Relaxed surfaces of FeV (Pm-3m)

Miller indices refer to the conventional cell with roughly a = 2.9 Å. A slab's termination, or an adsorbate's site, needn't be the most stable one. Unless it was free, the lattice is the bulk crystal's, which may come from another functional.

A (100) slab (5 Fe and 5 V atoms, net moment 3.1 μB), relaxed in r2SCAN+rVV10 with the first 4 atoms held:
10
Lattice="2.9197 0 0 0 2.9197 0 0 0 27.6985" pbc="T T F"
V 1.46 1.46 11.659
Fe 0 0 13.119
V 1.46 1.46 14.579
Fe 0 0 16.039
Fe 0 0 7.378
V 1.46 1.46 8.704
Fe 0 0 10.261
V 1.46 1.46 17.48
Fe 0 0 18.994
V 1.46 1.46 20.363

A (110) slab (7 Fe and 7 V atoms, net moment 4.1 μB), relaxed in r2SCAN+rVV10:
14
Lattice="2.9197 0 0 0 4.129 0 0 0 26.9471" pbc="T T F"
V 1.46 0 7.273
Fe 0 2.065 7.354
Fe 0 0 9.33
V 1.46 2.065 9.334
V 1.46 0 11.407
Fe 0 2.065 11.41
Fe 0 0 13.474
V 1.46 2.065 13.474
V 1.46 0 15.54
Fe 0 2.065 15.537
Fe 0 0 17.617
V 1.46 2.065 17.613
Fe 0 2.065 19.593
V 1.46 0 19.674

A (211) slab (9 Fe and 9 V atoms, net moment 4.9 μB), relaxed in r2SCAN+rVV10:
18
Lattice="4.129 0 0 0 5.057 0 0 0 24.0956" pbc="T T F"
V 0 4.185 7.337
Fe 0 1.622 7.435
V 2.065 2.511 8.436
Fe 2.065 0.011 8.456
V 0 0.867 9.66
Fe 0 3.415 9.655
Fe 2.065 1.702 10.839
V 2.065 4.225 10.844
Fe 0 0 12.048
V 0 2.528 12.048
V 2.065 0.832 13.251
Fe 2.065 3.355 13.257
Fe 0 1.642 14.44
V 0 4.19 14.436
Fe 2.065 5.046 15.639
V 2.065 2.546 15.66
Fe 0 3.435 16.661
V 0 0.872 16.759

A (310) slab (12 Fe and 12 V atoms, net moment 5.6 μB), relaxed in r2SCAN+rVV10:
24
Lattice="2.9197 0 0 0 9.2328 0 0 0 24.716" pbc="T T F"
V 1.46 8.353 7.285
Fe 0 3.389 7.373
Fe 0 0.946 8.17
V 1.46 5.511 8.155
Fe 0 7.374 9.058
V 1.46 2.761 9.161
V 1.46 0.001 10.033
Fe 0 4.642 10.006
Fe 0 1.826 11.002
V 1.46 6.472 10.953
V 1.46 3.704 11.891
Fe 0 8.298 11.883
V 1.46 0.912 12.825
Fe 0 5.551 12.834
Fe 0 2.79 13.714
V 1.46 7.377 13.763
V 1.46 4.615 14.683
Fe 0 9.208 14.71
V 1.46 1.855 15.555
Fe 0 6.475 15.658
Fe 0 3.67 16.546
V 1.46 8.338 16.561
Fe 0 1.227 17.343
V 1.46 5.496 17.431

A (210) slab (16 Fe and 16 V atoms, net moment 7.1 μB), relaxed in r2SCAN+rVV10:
32
Lattice="2.9197 0 0 0 13.0571 0 0 0 25.0057" pbc="T T F"
Fe 0 12.744 7.413
V 1.46 1.873 7.925
V 1.46 8.53 7.934
Fe 0 3.844 8.623
Fe 0 10.454 8.554
V 1.46 5.879 9.197
V 1.46 12.386 9.283
Fe 0 7.848 9.844
Fe 0 1.293 9.88
V 1.46 3.272 10.523
V 1.46 9.796 10.533
Fe 0 5.249 11.171
Fe 0 11.749 11.227
V 1.46 0.664 11.849
V 1.46 7.184 11.84
Fe 0 2.619 12.525
Fe 0 9.132 12.481
V 1.46 4.567 13.166
V 1.46 11.087 13.157
Fe 0 0.003 13.779
Fe 0 6.503 13.834
V 1.46 1.955 14.472
V 1.46 8.48 14.482
Fe 0 10.459 15.126
Fe 0 3.903 15.162
V 1.46 12.422 15.723
V 1.46 5.872 15.808
Fe 0 7.907 16.382
Fe 0 1.297 16.452
V 1.46 3.221 17.071
V 1.46 9.878 17.081
Fe 0 12.064 17.592

A (311) slab (12 Fe and 12 V atoms, net moment 6.2 μB), relaxed in r2SCAN+rVV10 with the first 10 atoms held:
24
Lattice="4.129 0 0 2.0645 6.8472 0 0 0 24.6836" pbc="T T F"
V 4.129 3.735 10.361
Fe 4.129 6.225 10.801
V 2.065 1.867 11.241
Fe 2.065 4.357 11.682
V 0 0 12.122
Fe 4.129 2.49 12.562
V 4.129 4.98 13.002
Fe 2.065 0.622 13.442
V 2.065 3.112 13.882
Fe 2.065 5.602 14.322
Fe 2.065 6.549 7.425
V 4.129 2.471 7.757
Fe 4.129 4.996 8.174
V 2.065 0.578 8.562
Fe 2.065 3.105 9.003
V 2.065 5.572 9.483
Fe 4.129 1.267 9.895
V 4.129 1.24 14.761
Fe 4.129 3.737 15.239
V 4.129 6.238 15.666
Fe 2.065 1.851 16.102
V 2.065 4.403 16.513
Fe 4.129 0.065 16.812
V 4.129 2.496 17.348
